Relaxed surfaces of BiAsO5 (C2/c)

Miller indices refer to the conventional cell with roughly a = 7.2 Å, b = 8.5 Å, c = 7.5 Å, beta = 116.0°. A slab's termination, or an adsorbate's site, needn't be the most stable one. Unless it was free, the lattice is the bulk crystal's, which may come from another functional.

A (110) slab (6 As, 6 Bi and 30 O atoms), relaxed in r2SCAN+rVV10:
42
Lattice="5.5849 0 0 -1.9545 7.1088 0 0 0 30.9798" pbc="T T F"
O -0.117 2.708 7.166
O 3.526 4.165 8.546
As -0.506 3.382 8.569
O 0.506 4.619 9.216
O 2.492 6.604 9.717
O -0.607 2.292 9.936
Bi 2.352 4.583 10.214
Bi 3.436 1.05 10.51
O 2.091 2.554 10.643
O -0.289 7.014 10.905
O 3.997 4.659 11.632
O 1.193 4.914 11.998
As -0.311 5.698 11.983
O 4.269 0.766 12.391
O -0.549 6.38 13.521
O 2.389 2.218 13.761
As 3.897 1.46 13.886
O -0.539 2.631 14.264
O 3.897 0.23 15.042
O 1.403 4.576 14.992
Bi 1.2 2.618 15.49
Bi 0.223 6.172 15.49
O 4.088 5.005 15.938
O 0.997 0.659 15.987
O 2.94 2.604 16.716
As 4.088 3.776 17.094
O 0.012 3.017 17.219
O 0.995 5.964 17.459
O 3.717 4.469 18.589
O 1.207 0.321 18.982
As 0.757 6.646 18.997
O 3.988 0.576 19.348
O 0.735 5.33 20.075
O 0.31 2.681 20.336
Bi -1.036 4.185 20.47
Bi 0.049 0.652 20.766
O 3.007 2.943 21.044
O 3.539 5.74 21.262
O 1.894 0.616 21.763
O 4.46 1.07 22.434
As 2.906 1.853 22.411
O 2.517 2.527 23.813

A (110) slab (8 As, 8 Bi and 40 O atoms), relaxed in r2SCAN+rVV10 with the first 20 atoms held:
56
Lattice="5.5849 0 0 -1.9545 7.1088 0 0 0 36.0952" pbc="T T F"
O 3.885 0.236 15.02
O 1.391 4.582 14.98
Bi 1.2 2.618 15.49
Bi 0.223 6.172 15.49
O 1.009 0.654 16
O 4.101 4.999 15.959
O 2.905 2.647 16.775
As 4.09 3.788 17.146
O 0.001 2.992 17.202
O 1.015 5.951 17.461
O 3.786 4.52 18.634
O 1.17 0.37 18.893
As 0.711 6.682 18.949
O 3.85 0.714 19.32
O 0.161 2.708 20.095
O 0.7 5.471 20.136
Bi -0.03 0.744 20.605
Bi -1.007 4.298 20.605
O 2.871 3.125 21.075
O 3.41 5.889 21.115
O -0.115 2.698 7.166
O 3.525 4.161 8.541
As -0.507 3.377 8.566
O 0.506 4.613 9.213
O 2.489 6.596 9.708
O -0.614 2.288 9.933
Bi 2.351 4.577 10.211
Bi 3.428 1.041 10.494
O 2.087 2.548 10.64
O -0.295 7.009 10.899
O 3.994 4.656 11.631
O 1.191 4.914 11.993
As -0.314 5.695 11.982
O 4.257 0.768 12.377
O -0.554 6.379 13.519
O 2.391 2.236 13.761
As 3.896 1.468 13.87
O -0.526 2.623 14.244
O 1.697 0.738 21.851
As 2.859 1.894 22.225
O 4.364 1.125 22.334
O -0.23 4.091 22.576
O 2.498 2.594 23.719
As -0.47 4.775 24.113
O 3.609 5.556 24.102
O 0.806 5.815 24.464
O -0.489 3.462 25.196
O 4.668 0.813 25.456
Bi 3.327 2.32 25.601
Bi 2.45 5.894 25.884
O 1.784 1.074 26.163
O 2.312 3.874 26.387
O -1.29 5.857 26.883
As -0.277 7.093 27.529
O 1.276 6.309 27.554
O 1.286 0.663 28.929
